Relaxed crystal structures

HgNbO3 (P21/c), relaxed in r2SCAN:
{"group": "P2_1/c", "cell": {"a": 12.542, "b": 4.943, "c": 5.632, "beta": 118.9}, "sites": [["Hg", "4e", 0.4101, 0.0528, 0.0399], ["Nb", "4e", 0.1232, 0.0062, 0.9534], ["O", "4e", 0.2828, 0.1341, 0.1752], ["O", "4e", 0.1594, 0.7986, 0.7341], ["O", "4e", 0.9479, 0.8142, 0.7967]]}

HgNbO3 (I4122), relaxed in r2SCAN:
{"group": "I4_122", "cell": {"a": 7.515, "c": 10.806}, "sites": [["Hg", "8d", 0.1176, 0.1176, 0], ["Nb", "8f", 0.5185, 0.25, 0.125], ["O", "8c", 0, 0, 0.3229], ["O", "8d", 0.3139, 0.3139, 0], ["O", "8e", 0.6891, 0.3109, 0]]}

CdNbO3 (I4122), relaxed in r2SCAN:
{"group": "I4_122", "cell": {"a": 7.519, "c": 10.72}, "sites": [["Cd", "8d", 0.1191, 0.1191, 0], ["Nb", "8f", 0.5172, 0.25, 0.125], ["O", "8c", 0, 0, 0.32], ["O", "8d", 0.315, 0.315, 0], ["O", "8e", 0.6894, 0.3106, 0]]}

Sn2Nb2O7 (I41), relaxed in r2SCAN:
{"group": "I4_1", "cell": {"a": 7.446, "c": 11.046}, "sites": [["Sn", "8b", 0.0254, 0.2467, 0.095], ["Nb", "8b", -0.0062, 0.2573, 0.6179], ["O", "4a", 0, 0, -0.0907], ["O", "4a", 0, 0, 0.3027], ["O", "4a", 0, 0, 0.6558], ["O", "8b", 0.2967, 0.3045, -0.0197], ["O", "8b", 0.685, 0.3139, -0.0182]]}
